Relaxed point defects in Si2AlP (I-42d)

Each is one defect in a periodic cell, named by the atoms that it adds and removes. Nearby atoms may have rearranged, and its site needn't be the most stable one. Unless it was free, the lattice is the bulk crystal's, which may come from another functional.

One interstitial Al atom (Al13P12Si24, charge +1), relaxed in r2SCAN:
49
Lattice="2.7684 -8.3051 -5.4046 2.7684 8.3051 -5.4046 8.3051 -2.7684 5.4046" pbc="T T T"
Al 5.605 -2.655 -7.951
Si 4.303 1.145 -6.845
Si 4.121 -4.301 -6.721
Si 7.041 -1.215 -6.648
Al 2.898 2.621 -5.583
P 5.538 -5.552 -5.413
Al 2.76 -2.761 -5.378
P 5.584 -0.014 -5.374
P 11.037 -0.022 -5.381
P 5.501 5.538 -5.434
Al 2.774 8.269 -5.392
Al 8.333 -2.779 -5.323
Si 4.275 -6.928 -4.065
Si 4.225 4.163 -4.077
Si 6.776 -4.158 -4.037
Si 12.323 -4.179 -4.046
Si 4.286 -1.384 -4.044
Si 9.817 -1.38 -3.979
Si 6.801 1.426 -4.026
Al 2.792 -5.519 -2.755
P 5.554 -8.296 -2.708
Al 8.303 -5.533 -2.701
P 5.525 -2.781 -2.697
P 11.096 -2.808 -2.695
Al 2.784 0.009 -2.711
Al 8.281 -0.002 -2.667
P 5.495 2.806 -2.738
P 11.06 2.754 -2.721
Si 1.369 -1.502 -1.385
Si 4.163 1.522 -1.361
Si 6.844 4.135 -1.422
Si 9.615 -9.647 -1.278
Si 6.935 -7.044 -1.345
Si 4.138 -4.046 -1.349
Si 9.693 -4.044 -1.343
Si 6.903 -1.512 -1.343
Si 9.674 1.508 -1.336
P 8.227 2.824 -0.073
Al 5.541 -5.532 -0.006
P 8.298 -2.771 -0.026
Al 5.521 0.001 -0.023
Si 9.545 -6.93 1.345
Si 7.041 -4.143 1.344
Si 4.001 -1.369 1.314
Si 9.58 -1.383 1.328
Al 9.867 1.349 1.324
Si 7.025 1.39 1.336
Al 5.521 -2.739 2.642
P 8.241 -0.059 2.746

One interstitial Al atom (Al13P12Si24, charge +3), relaxed in r2SCAN:
49
Lattice="2.7684 -8.3051 -5.4046 2.7684 8.3051 -5.4046 8.3051 -2.7684 5.4046" pbc="T T T"
Al 5.547 -0.009 -10.794
Al 5.529 -2.791 -8.139
P 8.28 0.008 -8.114
Si 4.122 -4.218 -6.75
Si 6.896 -1.28 -6.8
Si 4.168 1.256 -6.767
P 5.463 -5.506 -5.4
Al 8.302 -2.71 -5.416
P 5.537 -0.027 -5.441
P 11.068 -0.001 -5.403
Al 2.788 2.749 -5.418
Al 8.317 -5.532 -5.265
Si 4.306 -1.39 -4.061
Si 6.816 1.345 -4.116
Si 4.276 4.172 -4.09
Si 4.243 -6.91 -4.029
Si 6.73 -4.088 -4.028
Si 12.339 -4.148 -4.043
Si 9.837 -1.393 -4.049
P 5.555 2.753 -2.823
Al 2.748 -5.502 -2.708
P 11.086 -2.772 -2.713
Al 2.741 -0.082 -2.737
Al 8.32 0.001 -2.739
Al 8.308 -5.533 -2.597
P 5.532 -2.725 -2.643
Si 6.964 -1.474 -1.35
Si 4.092 1.537 -1.425
Si 9.73 1.468 -1.383
Si 6.986 4.007 -1.431
Si 9.686 -9.579 -1.303
Si 6.903 -7.083 -1.343
Si 4.153 -4.043 -1.344
Si 9.705 -3.982 -1.334
Si 1.37 -1.513 -1.338
Al 5.554 -5.527 -0.009
Al 11.047 -5.523 0.032
P 2.766 -2.769 -0.03
P 8.288 -2.754 0.024
Al 5.539 -0.044 0.013
P 8.365 2.731 -0.016
Si 3.966 -1.361 1.342
Si 9.534 -6.901 1.362
Si 7.028 -4.149 1.363
Si 9.581 -1.371 1.357
Si 7.12 1.328 1.39
Al 5.559 -2.665 2.65
P 8.298 -5.521 2.703
P 8.332 -0.052 2.772

One interstitial Al atom (Al13P12Si24, charge -1), loosely relaxed in r2SCAN:
49
Lattice="2.7684 -8.3051 -5.4046 2.7684 8.3051 -5.4046 8.3051 -2.7684 5.4046" pbc="T T T"
Al 5.574 -0.104 -10.692
Al 5.571 -2.707 -7.983
Si 4.238 1.157 -6.796
Si 4.076 -4.397 -6.745
Si 7.002 -1.246 -6.671
P 5.546 -5.577 -5.413
Al 2.776 -2.795 -5.406
P 5.571 -0.012 -5.389
P 11.042 -0.048 -5.363
Al 8.329 -2.793 -5.347
Si 12.277 -4.211 -4.06
Si 4.297 -1.407 -4.051
Si 4.186 4.192 -4.109
Si 4.28 -6.926 -4.022
Si 6.815 -4.205 -4.032
Si 9.79 -1.379 -3.962
Si 6.8 1.416 -4.024
P 5.467 2.819 -2.787
P 5.559 -8.301 -2.705
Al 8.372 -5.587 -2.744
Al 2.773 -5.533 -2.712
P 5.562 -2.795 -2.702
P 11.088 -2.821 -2.705
Al 2.821 0.012 -2.72
Al 8.295 0.028 -2.648
Si 6.799 4.251 -1.587
Si 6.965 -7.047 -1.352
Si 1.394 -1.48 -1.385
Si 4.208 1.509 -1.352
Si 9.698 -4.067 -1.348
Si 4.156 -4.045 -1.339
Si 6.918 -1.499 -1.32
Si 9.631 1.596 -1.312
Si 9.61 -9.808 -1.14
Al 11.116 -0.093 -0.167
P 8.146 3.032 -0.234
Al 5.561 -5.543 -0.005
P 8.325 -2.776 -0.03
P 2.769 -2.738 -0.043
Al 5.636 0.106 0.023
Si 7.056 -4.136 1.339
Si 4.031 -1.274 1.261
Al 9.68 1.413 1.324
Si 9.555 -6.938 1.362
Si 9.56 -1.391 1.385
Si 7.239 1.43 1.365
Al 5.534 -2.677 2.566
P 8.3 -5.539 2.693
P 8.173 -0.276 2.874

One interstitial Si atom (Al12P12Si25, charge +2), loosely relaxed in r2SCAN:
49
Lattice="2.7684 -8.3051 -5.4046 2.7684 8.3051 -5.4046 8.3051 -2.7684 5.4046" pbc="T T T"
Al 5.509 -2.783 -8.114
Si 4.142 -4.303 -6.76
Si 6.9 -1.286 -6.762
Si 6.889 1.708 -6.754
Si 4.113 1.246 -6.734
P 5.517 -5.562 -5.415
Al 8.29 -2.786 -5.416
Al 13.814 -2.788 -5.364
P 5.436 -0.104 -5.369
P 11.026 -0.012 -5.432
P 5.536 5.468 -5.405
Si 6.78 -4.172 -4.082
Si 12.305 -4.182 -4.054
Si 9.788 -1.398 -4.068
Si 6.713 1.337 -4.067
Si 4.302 -6.955 -4.038
Si 4.179 -1.465 -3.982
Si 4.259 4.142 -4.038
Al 2.592 -5.451 -2.875
P 5.579 -8.402 -2.76
Al 8.297 -5.531 -2.733
P 5.533 -2.834 -2.705
P 11.056 -2.778 -2.738
Al 2.721 -0.011 -2.677
Al 8.291 -0.017 -2.734
P 5.514 2.75 -2.716
P 11.056 2.789 -2.654
Al 8.283 5.548 -2.645
Si 6.919 -7.076 -1.408
Si 4.142 -4.095 -1.36
Si 9.687 -4.027 -1.372
Si 6.903 -1.525 -1.38
Si 4.139 1.469 -1.357
Si 9.647 1.493 -1.359
Si 6.901 4.005 -1.355
Si 9.696 -9.561 -1.332
Si 1.393 -1.524 -1.29
Al 11.065 -5.547 -0.048
P 8.311 -2.754 -0.035
Al 5.549 -0.008 -0.03
Al 11.054 0.023 0
P 8.269 2.747 -0.007
Al 5.693 -5.487 0.155
Si 9.422 -6.811 1.25
Si 4.095 -1.455 1.295
Si 9.561 -1.395 1.345
Si 7.026 1.36 1.355
Si 7.123 -4.037 1.453
P 8.3 -0.018 2.69

One interstitial Si atom (Al12P12Si25, charge +4), loosely relaxed in r2SCAN:
49
Lattice="2.7684 -8.3051 -5.4046 2.7684 8.3051 -5.4046 8.3051 -2.7684 5.4046" pbc="T T T"
Al 5.567 -0.139 -10.677
Al 5.862 -2.828 -8.055
Al 5.554 2.718 -8.087
P 8.259 -0.199 -7.906
Si 3.662 -3.967 -7.053
Si 4.205 1.212 -6.708
Si 6.957 -1.364 -6.497
P 5.674 -4.63 -6.287
Al 2.801 2.71 -5.377
P 5.564 5.465 -5.416
Al 8.501 -2.818 -5.305
P 5.546 -0.027 -5.322
Si 6.373 -6.416 -4.518
Si 6.683 -4.006 -4.251
Si 6.935 1.309 -4.079
Si 4.399 4.031 -4.086
Si 4.233 -1.374 -4.039
Si 9.917 -1.401 -3.983
Si 12.284 -4.354 -3.856
Si 4.293 -7.127 -3.842
Al 8.33 -5.59 -2.761
P 5.474 -2.799 -2.719
Al 2.679 -0.062 -2.666
Al 8.365 -0.049 -2.662
P 5.712 2.707 -2.74
P 11.115 2.712 -2.698
P 11.096 -2.827 -2.61
Si 3.954 1.773 -1.594
Si 6.905 -7.115 -1.383
Si 4.165 -4.095 -1.355
Si 9.484 -3.924 -1.373
Si 6.804 -1.442 -1.391
Si 9.696 -9.659 -1.255
Si 1.362 -1.582 -1.289
Si 9.761 1.444 -1.328
Si 6.988 3.995 -1.341
P 8.329 -8.318 -0.001
Al 5.591 -5.543 -0.029
Al 10.871 -5.367 0.038
P 8.151 -2.694 0.02
Al 5.298 0.013 -0.024
P 8.356 2.685 -0.008
Si 6.961 1.334 1.214
Si 9.547 -1.407 1.331
Si 9.607 -6.975 1.356
Si 7.064 -4.209 1.37
Si 3.965 -1.453 1.424
P 8.171 -0.09 2.612
Al 5.592 -2.807 2.701

One interstitial Si atom (Al12P12Si25, charge -2), loosely relaxed in r2SCAN:
49
Lattice="2.7684 -8.3051 -5.4046 2.7684 8.3051 -5.4046 8.3051 -2.7684 5.4046" pbc="T T T"
Al 5.49 -0.01 -10.713
Al 5.54 2.548 -7.959
Al 5.429 -2.534 -7.946
Si 7.114 -1.104 -6.937
Si 3.851 1.149 -6.867
Si 4.15 -4.231 -6.714
Si 4.69 -0.794 -5.92
P 6.415 0.758 -5.891
Al 8.196 -2.75 -5.523
P 5.537 -5.538 -5.411
P 5.553 5.523 -5.391
Al 2.716 -2.811 -5.297
Al 2.823 2.787 -5.332
Si 9.615 -1.315 -4.204
Si 6.784 -4.129 -4.076
Si 4.345 -6.954 -4.048
Si 12.187 -4.083 -3.999
Si 4.245 4.252 -3.955
Si 7.01 1.459 -3.86
Si 4.118 -1.466 -3.799
P 5.803 -8.286 -2.886
P 10.747 -2.74 -2.843
Al 8.314 -5.504 -2.734
P 5.507 -2.848 -2.661
P 11.109 2.723 -2.656
P 5.545 2.799 -2.716
Al 2.693 0.002 -2.562
Al 8.381 -0.014 -2.592
Si 6.991 -7.009 -1.388
Si 6.979 -1.581 -1.377
Si 4.172 1.528 -1.354
Si 9.7 -9.579 -1.324
Si 4.137 -4.119 -1.294
Si 9.659 -4.061 -1.32
Si 6.898 4.057 -1.342
Si 1.327 -1.514 -1.239
Si 9.738 1.502 -1.245
Al 5.634 0.002 -0.113
P 8.291 -8.306 -0.021
P 8.33 -2.779 0.036
P 8.284 2.783 -0.002
Al 5.632 -5.521 0.059
Si 4.202 -1.421 1.22
Si 7.041 1.384 1.349
Si 9.58 -7.025 1.43
Si 7.122 -4.162 1.409
Si 9.587 -1.368 1.394
Al 5.576 -2.792 2.709
P 8.306 0.011 2.719

One interstitial Si atom (Al12P12Si25, charge +1, atomic moments summing to 0.3 μB), loosely relaxed in r2SCAN:
49
Lattice="2.7684 -8.3051 -5.4046 2.7684 8.3051 -5.4046 8.3051 -2.7684 5.4046" pbc="T T T"
Al 5.524 -0.015 -10.753
Al 5.515 -2.775 -8.111
Si 4.143 -4.3 -6.761
Si 6.903 -1.274 -6.756
Si 4.111 1.287 -6.76
Si 6.9 1.769 -6.82
P 5.515 -5.562 -5.407
Al 8.286 -2.776 -5.411
P 5.441 -0.075 -5.388
P 11.047 -0.031 -5.443
P 5.528 5.459 -5.416
Si 6.789 -4.175 -4.074
Si 9.801 -1.394 -4.069
Si 6.727 1.342 -4.075
Si 4.292 -6.933 -4.008
Si 12.299 -4.171 -4.042
Si 4.203 -1.458 -3.989
Si 4.253 4.139 -4.038
Al 2.536 -5.437 -2.888
P 5.585 -8.404 -2.757
Al 8.293 -5.548 -2.718
P 5.528 -2.836 -2.701
P 11.047 -2.767 -2.727
Al 2.725 -0.027 -2.677
Al 8.29 -0.024 -2.739
P 5.513 2.744 -2.717
P 11.061 2.775 -2.66
Al 8.285 5.542 -2.65
Si 6.917 -7.083 -1.379
Si 9.682 -4.033 -1.373
Si 6.905 -1.529 -1.378
Si 4.135 1.465 -1.351
Si 9.65 1.484 -1.355
Si 9.714 -9.586 -1.327
Si 4.15 -4.102 -1.347
Si 1.385 -1.526 -1.284
Si 6.894 4.008 -1.35
Al 11.073 -5.533 -0.051
P 8.306 -2.761 -0.031
Al 5.543 -0.019 -0.024
Al 11.05 0.013 0.002
P 8.271 2.748 -0.008
Al 5.692 -5.521 0.159
Si 9.422 -6.797 1.215
Si 4.086 -1.468 1.3
Si 9.563 -1.402 1.35
Si 7.11 -4.056 1.447
Si 7.024 1.361 1.358
P 8.3 -0.025 2.694

One interstitial Si atom (Al12P12Si25, charge -1, atomic moments summing to 0.3 μB), loosely relaxed in r2SCAN:
49
Lattice="2.7684 -8.3051 -5.4046 2.7684 8.3051 -5.4046 8.3051 -2.7684 5.4046" pbc="T T T"
Al 5.448 -2.579 -7.971
Al 5.529 2.596 -7.995
Si 3.901 1.143 -6.89
Si 7.116 -1.092 -6.832
Si 4.137 -4.244 -6.714
Si 4.77 -0.772 -5.93
P 6.429 0.826 -5.868
Al 8.201 -2.777 -5.468
P 5.515 -5.552 -5.411
P 11.045 -0.014 -5.428
P 5.549 5.526 -5.388
Al 13.809 -2.783 -5.347
Al 2.838 2.772 -5.343
Si 9.623 -1.324 -4.18
Si 4.313 -6.953 -4.053
Si 6.759 -4.155 -4.066
Si 12.213 -4.093 -4.023
Si 4.246 4.251 -3.963
Si 4.125 -1.51 -3.852
Si 7.003 1.505 -3.828
P 5.744 -8.291 -2.861
P 10.779 -2.756 -2.845
Al 8.303 -5.52 -2.733
P 5.504 -2.853 -2.656
P 11.106 2.732 -2.665
P 5.541 2.828 -2.679
Al 2.717 0.012 -2.618
Al 8.361 -0.01 -2.593
Si 6.974 -7.018 -1.378
Si 6.958 -1.572 -1.369
Si 4.17 1.524 -1.353
Si 9.699 -9.575 -1.331
Si 4.139 -4.127 -1.284
Si 9.652 -4.062 -1.337
Si 1.359 -1.515 -1.274
Si 9.748 1.494 -1.263
Si 6.922 4.062 -1.317
Al 5.616 0.002 -0.085
P 8.331 -2.772 0.028
P 8.3 2.765 0
Al 10.991 -5.601 0.087
Al 5.644 -5.509 0.072
Si 4.169 -1.413 1.252
Si 7.042 1.387 1.348
Si 9.548 -7.02 1.416
Si 7.124 -4.143 1.406
Si 9.586 -1.36 1.376
Al 5.574 -2.783 2.712
P 8.306 0.012 2.713

One interstitial P atom (Al12P13Si24, charge +1), loosely relaxed in r2SCAN:
49
Lattice="2.7684 -8.3051 -5.4046 2.7684 8.3051 -5.4046 8.3051 -2.7684 5.4046" pbc="T T T"
Al 6.068 -2.272 -8.664
Al 5.536 2.743 -8.071
Si 6.949 -1.139 -6.753
Si 4.05 1.358 -6.671
Si 3.811 -4.464 -6.634
P 5.52 -5.546 -5.468
Al 8.274 -2.765 -5.479
P 11.069 -0.094 -5.363
P 5.472 0.034 -5.427
Al 2.85 8.083 -5.242
Si 4.452 4.172 -4.267
Si 6.859 -4.204 -4.12
Si 4.321 -1.423 -4.061
Si 6.792 1.379 -4.097
Si 4.287 -6.934 -4.025
Si 12.045 -4.228 -4.017
Si 9.737 -1.4 -4.03
Al 8.384 -5.582 -2.758
P 5.645 -2.8 -2.769
P 5.495 2.754 -2.801
P 5.624 -8.28 -2.716
Al 2.805 -0.051 -2.707
Al 8.257 0.005 -2.695
P 11.083 2.725 -2.709
P 11.006 -2.736 -2.629
Si 4.299 -4.081 -1.455
Si 6.799 4.108 -1.548
Si 7.038 -7.069 -1.363
Si 1.448 -1.587 -1.362
Si 4.168 1.499 -1.388
Si 9.612 1.565 -1.387
Si 9.641 -4.05 -1.328
Si 6.912 -1.503 -1.325
Si 9.554 -9.917 -1.148
P 2.984 -2.776 -0.151
P 8.125 2.853 -0.22
Al 5.604 -5.589 -0.032
P 8.293 -2.777 0.002
Al 5.644 0.113 0.014
Al 11.003 -5.508 0.078
Al 10.901 0.147 0.13
Si 7.076 -4.191 1.337
Si 4.117 -1.315 1.267
Si 9.563 -6.979 1.378
Si 9.543 -1.449 1.429
Si 7.258 1.377 1.433
P 9.653 1.916 2.114
Al 5.508 -2.816 2.584
P 8.107 -0.369 2.904

One interstitial P atom (Al12P13Si24, charge +3), loosely relaxed in r2SCAN:
49
Lattice="2.7684 -8.3051 -5.4046 2.7684 8.3051 -5.4046 8.3051 -2.7684 5.4046" pbc="T T T"
Al 5.472 -2.632 -7.965
Si 4.374 1.154 -6.868
Si 7.06 -1.23 -6.753
Si 4.095 -4.292 -6.738
P 5.514 -5.517 -5.425
P 5.636 -0.04 -5.374
Al 2.861 2.271 -5.412
Al 8.33 -2.763 -5.339
Si 4.388 4.161 -4.161
Si 4.27 -6.898 -4.07
Si 6.772 -4.137 -4.062
Si 12.272 -4.1 -4.107
Si 4.298 -1.382 -4.076
Si 9.846 -1.353 -4.014
Si 6.853 1.418 -3.996
Al 2.807 -5.461 -2.766
P 5.564 -8.257 -2.739
Al 8.276 -5.504 -2.705
P 5.541 -2.756 -2.72
P 11.086 -2.759 -2.677
Al 2.805 0.018 -2.745
P 5.502 2.753 -2.7
Al 8.369 -0.015 -2.6
Si 4.168 -4.012 -1.372
Si 9.687 -4.036 -1.352
Si 1.36 -1.453 -1.398
Si 6.898 -1.503 -1.351
Si 4.113 1.526 -1.354
Si 6.86 4.117 -1.396
Si 9.64 -9.567 -1.343
Si 6.918 -7.013 -1.343
Si 9.685 1.631 -1.254
P 2.772 -2.7 -0.091
Al 11.073 -11.041 -0.02
P 8.284 -8.286 -0.005
Al 5.52 -5.519 -0.012
Al 11.056 -5.513 0.014
P 8.24 -2.825 -0.041
Al 5.516 0.01 -0.036
P 8.17 2.838 -0.012
P 10.458 1.453 1.02
Si 9.544 -6.912 1.336
Si 4.012 -1.354 1.33
Si 7.003 -4.16 1.367
Si 9.413 -1.487 1.386
Si 6.975 1.399 1.356
P 8.319 -5.53 2.693
Al 5.516 -2.734 2.665
P 8.249 0.007 2.697

One interstitial P atom (Al12P13Si24, charge -1), loosely relaxed in r2SCAN:
49
Lattice="2.7684 -8.3051 -5.4046 2.7684 8.3051 -5.4046 8.3051 -2.7684 5.4046" pbc="T T T"
Al 5.47 -2.849 -8.335
Si 6.913 -1.263 -7.252
Si 3.93 1.33 -7.064
Si 4.165 -4.238 -6.794
P 5.882 0.536 -6.392
P 5.518 -5.496 -5.424
Al 13.813 -2.767 -5.387
Al 2.857 -2.654 -5.449
Al 8.011 -2.425 -5.372
Al 2.815 2.65 -5.359
P 5.521 5.467 -5.414
Al 8.141 2.529 -5.326
P 6.085 -0.402 -4.471
Si 4.309 -6.923 -4.104
Si 6.759 -4.084 -4.056
Si 12.232 -4.125 -4.091
Si 9.732 -1.239 -4.117
Si 4.309 4.044 -4.073
Si 4.233 -1.437 -3.793
Si 6.931 1.425 -3.495
P 5.688 -8.342 -2.936
P 10.871 -2.778 -2.862
Al 2.714 -5.51 -2.835
Al 8.251 -5.525 -2.729
P 11.094 2.728 -2.699
Al 8.281 5.49 -2.684
Al 2.71 0.015 -2.584
P 5.478 -2.909 -2.544
P 5.526 2.889 -2.522
Al 8.505 -0.008 -2.407
Si 9.687 -9.576 -1.384
Si 6.875 -7.063 -1.4
Si 9.649 -4.052 -1.359
Si 4.081 -4.193 -1.278
Si 6.971 -1.606 -1.336
Si 1.349 -1.54 -1.292
Si 4.14 1.542 -1.311
Si 9.831 1.55 -1.151
Si 6.806 4.218 -1.168
P 8.316 -8.266 -0.074
Al 5.61 -0.01 -0.093
P 8.25 2.813 -0.029
P 8.25 -2.882 0.07
Si 9.602 -6.824 1.223
Si 4.151 -1.454 1.21
Si 7.026 1.399 1.335
Si 6.945 -4.293 1.38
Si 9.533 -1.45 1.378
P 8.305 0.006 2.683

One interstitial P atom (Al12P13Si24, charge -3), loosely relaxed in r2SCAN:
49
Lattice="2.7684 -8.3051 -5.4046 2.7684 8.3051 -5.4046 8.3051 -2.7684 5.4046" pbc="T T T"
Al 5.528 -0.036 -10.654
Al 5.313 -3.112 -8.313
P 8.259 -0.018 -8.068
Al 5.505 2.793 -8.085
Si 6.799 -1.433 -6.883
Si 4.216 1.091 -6.826
Si 4.039 -4.404 -6.634
Al 3.29 3.089 -5.968
Al 8.239 -2.793 -5.455
P 5.563 -0.106 -5.459
P 5.551 -5.587 -5.366
P 10.929 -0.007 -5.284
Si 4.427 4.263 -4.206
Si 12.274 -4.227 -4.072
Si 6.834 1.367 -4.098
Si 4.27 -6.896 -3.978
Si 6.859 -4.229 -4.013
Si 4.274 -1.406 -4.041
Si 9.674 -1.424 -3.98
Al 8.432 -5.676 -2.792
P 5.542 2.796 -2.811
P 5.569 -2.784 -2.721
P 11.037 -2.845 -2.732
Al 2.823 0.038 -2.723
Al 8.278 0.022 -2.644
Si 6.854 4.155 -1.513
Si 4.217 1.536 -1.366
Si 9.69 1.584 -1.359
Si 6.915 -7.033 -1.338
Si 9.674 -4.095 -1.332
Si 4.165 -3.993 -1.339
Si 1.373 -1.391 -1.341
Si 6.841 -1.436 -1.318
Si 9.503 -9.722 -1.038
P 8.218 2.961 -0.196
P 8.27 -2.739 -0.075
Al 5.548 -5.495 -0.018
P 2.904 -2.585 -0.048
Al 11.021 -5.588 0.077
Al 5.657 0.207 0.076
P 9.741 0.56 0.892
Si 7.024 -4.04 1.319
Si 4.1 -1.165 1.334
Si 7.41 1.342 1.35
Si 9.458 -6.91 1.466
Si 9.343 -1.482 1.575
Al 5.506 -2.657 2.644
P 8.242 -5.389 2.68
P 8.102 -0.257 3.044

One interstitial P atom (Al12P13Si24, charge +2, atomic moments summing to 0.4 μB), relaxed in r2SCAN:
49
Lattice="2.7684 -8.3051 -5.4046 2.7684 8.3051 -5.4046 8.3051 -2.7684 5.4046" pbc="T T T"
Al 5.365 -2.674 -8.016
Si 6.981 -1.276 -6.795
Si 4.268 1.213 -6.793
Si 4.099 -4.312 -6.725
Al 2.77 -8.27 -5.406
P 5.517 -5.529 -5.416
Al 8.308 -2.744 -5.375
P 5.6 -0.043 -5.388
P 11.046 0.011 -5.414
Al 8.266 2.726 -5.416
P 2.505 4.248 -4.626
Si 4.273 -6.902 -4.051
Si 6.793 -4.142 -4.075
Si 12.264 -4.054 -4.057
Si 4.282 -1.402 -4.087
Si 9.797 -1.328 -4.025
Si 6.83 1.39 -3.986
Si 4.581 4.487 -3.931
P 5.552 -8.293 -2.745
Al 2.778 -5.485 -2.732
Al 8.277 -5.529 -2.72
P 5.551 -2.766 -2.735
P 11.039 -2.723 -2.694
Al 2.796 -0.001 -2.74
P 5.538 2.781 -2.708
Al 8.379 0.015 -2.573
Si 6.905 -7.036 -1.358
Si 4.193 -4.028 -1.38
Si 9.674 -4.047 -1.363
Si 1.39 -1.453 -1.366
Si 6.904 -1.515 -1.351
Si 4.115 1.539 -1.386
Si 6.883 4.109 -1.367
Si 9.655 -9.567 -1.341
Si 9.73 1.681 -1.245
P 2.89 -2.642 -0.108
Al 5.563 0.07 -0.062
Al 11.047 -5.535 -0.001
P 8.175 -2.899 -0.042
Al 10.851 -0.646 -0.018
P 8.212 2.865 0.013
Si 9.546 -6.919 1.333
Si 4.097 -1.293 1.314
Si 7.021 1.419 1.344
Si 6.957 -4.223 1.367
Si 9.292 -1.627 1.457
P 8.341 -5.517 2.682
Al 5.525 -2.74 2.672
P 8.252 -0.002 2.695

One interstitial P atom (Al12P13Si24, charge -2, atomic moments summing to 0.2 μB), loosely relaxed in r2SCAN:
49
Lattice="2.7684 -8.3051 -5.4046 2.7684 8.3051 -5.4046 8.3051 -2.7684 5.4046" pbc="T T T"
Al 5.521 -0.031 -10.668
Al 5.322 -3.099 -8.298
P 8.254 -0.015 -8.073
Al 5.496 2.799 -8.086
Si 6.798 -1.422 -6.882
Si 4.205 1.101 -6.824
Si 4.045 -4.388 -6.625
Al 3.28 3.093 -5.947
Al 8.248 -2.785 -5.465
P 5.558 -0.1 -5.452
P 5.551 -5.573 -5.363
P 10.929 0 -5.283
Si 4.432 4.253 -4.191
Si 12.274 -4.225 -4.071
Si 6.832 1.366 -4.1
Si 4.267 -6.891 -3.991
Si 6.867 -4.216 -4.026
Si 4.284 -1.411 -4.037
Si 9.682 -1.431 -3.989
Al 8.436 -5.675 -2.79
P 5.553 2.784 -2.802
P 5.579 -2.789 -2.718
P 11.035 -2.844 -2.727
Al 2.834 0.032 -2.707
Al 8.275 0.01 -2.654
Si 6.868 4.136 -1.498
Si 4.156 -3.989 -1.351
Si 4.212 1.546 -1.359
Si 9.694 1.577 -1.388
Si 6.914 -7.031 -1.35
Si 9.671 -4.091 -1.333
Si 1.374 -1.403 -1.347
Si 6.856 -1.449 -1.321
Si 9.492 -9.706 -1.056
P 8.227 2.922 -0.182
P 8.277 -2.736 -0.061
Al 5.542 -5.491 -0.021
P 2.89 -2.591 -0.044
Al 11.027 -5.576 0.08
Al 5.644 0.18 0.061
P 9.738 0.566 0.922
Si 7.02 -4.041 1.316
Si 4.088 -1.177 1.331
Si 7.39 1.314 1.336
Si 9.461 -6.899 1.447
Si 9.357 -1.474 1.587
Al 5.501 -2.662 2.648
P 8.246 -5.395 2.673
P 8.096 -0.221 3.048

Al in place of one Si atom (Al13P12Si23, charge +1), relaxed in r2SCAN:
48
Lattice="2.7684 -8.3051 -5.4046 2.7684 8.3051 -5.4046 8.3051 -2.7684 5.4046" pbc="T T T"
Al 5.533 -2.739 -8.145
Al 5.418 2.739 -8.089
P 8.352 -0.06 -7.913
Si 4.164 -4.226 -6.789
Si 6.889 -1.316 -6.691
Si 4.138 1.202 -6.737
P 5.59 -5.474 -5.48
Al 2.776 -2.76 -5.411
Al 8.316 -2.784 -5.354
Al 13.712 -2.762 -5.416
P 5.518 -0.02 -5.368
P 11.094 -0.01 -5.376
P 5.513 5.513 -5.424
Al 4.47 -7.069 -4.139
Si 12.286 -4.166 -4.072
Si 6.803 1.39 -4.062
Si 4.269 4.162 -4.063
Si 6.809 -4.163 -4.033
Si 4.255 -1.395 -4.022
Si 9.822 -1.381 -4.035
Al 8.3 -5.558 -2.696
P 5.542 -2.784 -2.71
P 11.048 -2.796 -2.693
Al 2.768 0.024 -2.695
Al 8.293 0.003 -2.705
P 5.556 2.789 -2.737
Si 9.673 -9.516 -1.402
Si 4.187 -4.087 -1.393
Si 4.18 1.545 -1.393
Si 9.683 1.509 -1.371
Si 6.91 4.075 -1.378
Si 6.978 -7.058 -1.289
Si 9.67 -4.048 -1.345
Si 1.389 -1.467 -1.33
Si 6.904 -1.503 -1.347
Al 5.559 -5.543 0.017
P 8.298 -2.762 -0.014
Al 5.526 0.029 -0.015
Al 11.07 0.024 -0.007
P 8.279 2.774 -0.034
Si 9.568 -6.899 1.341
Si 7.049 -4.128 1.344
Si 9.57 -1.376 1.336
Si 3.967 -1.323 1.305
Si 7.035 1.396 1.336
P 8.308 -5.522 2.708
Al 5.545 -2.73 2.674
P 8.324 0.029 2.683

Al in place of one Si atom (Al13P12Si23, charge +3), relaxed in r2SCAN:
48
Lattice="2.7684 -8.3051 -5.4046 2.7684 8.3051 -5.4046 8.3051 -2.7684 5.4046" pbc="T T T"
Al 5.558 -2.786 -8.131
Al 5.332 2.817 -8.002
P 8.272 -0.161 -7.913
Si 4.11 -4.223 -6.818
Si 4.164 1.14 -6.746
Si 6.859 -1.377 -6.632
P 5.581 -5.437 -5.558
Al 13.671 -2.814 -5.404
P 11.064 -0.014 -5.402
Al 2.806 2.764 -5.433
P 5.552 5.488 -5.414
Al 8.346 -2.835 -5.33
P 5.534 -0.03 -5.338
Al 5.071 -7.601 -4.723
Si 6.846 1.38 -4.072
Si 4.297 4.129 -4.069
Si 6.759 -4.189 -4.027
Si 12.282 -4.2 -4.016
Si 4.247 -1.376 -4.008
Si 9.823 -1.386 -4.031
P 5.617 2.8 -2.764
Al 8.291 -5.571 -2.713
P 5.529 -2.769 -2.723
P 11.036 -2.806 -2.7
Al 2.785 0.045 -2.681
Al 8.318 0 -2.692
Si 9.736 -9.486 -1.373
Si 6.94 -7.097 -1.368
Si 4.201 -4.059 -1.379
Si 9.635 -4.033 -1.362
Si 9.73 1.503 -1.367
Si 4.215 1.604 -1.432
Si 6.954 4.068 -1.366
Si 1.454 -1.468 -1.291
Si 6.886 -1.482 -1.342
Al 5.579 -5.577 -0.019
Al 11.071 -5.486 -0.029
P 8.292 -2.748 -0.016
Al 5.502 0.069 -0.029
P 8.32 2.75 -0.041
Si 9.564 -6.875 1.284
Si 7.084 -4.154 1.321
Si 9.581 -1.385 1.326
Si 7.038 1.416 1.315
Si 3.978 -1.362 1.364
P 8.32 0.027 2.633
P 8.342 -5.499 2.729
Al 5.611 -2.77 2.685
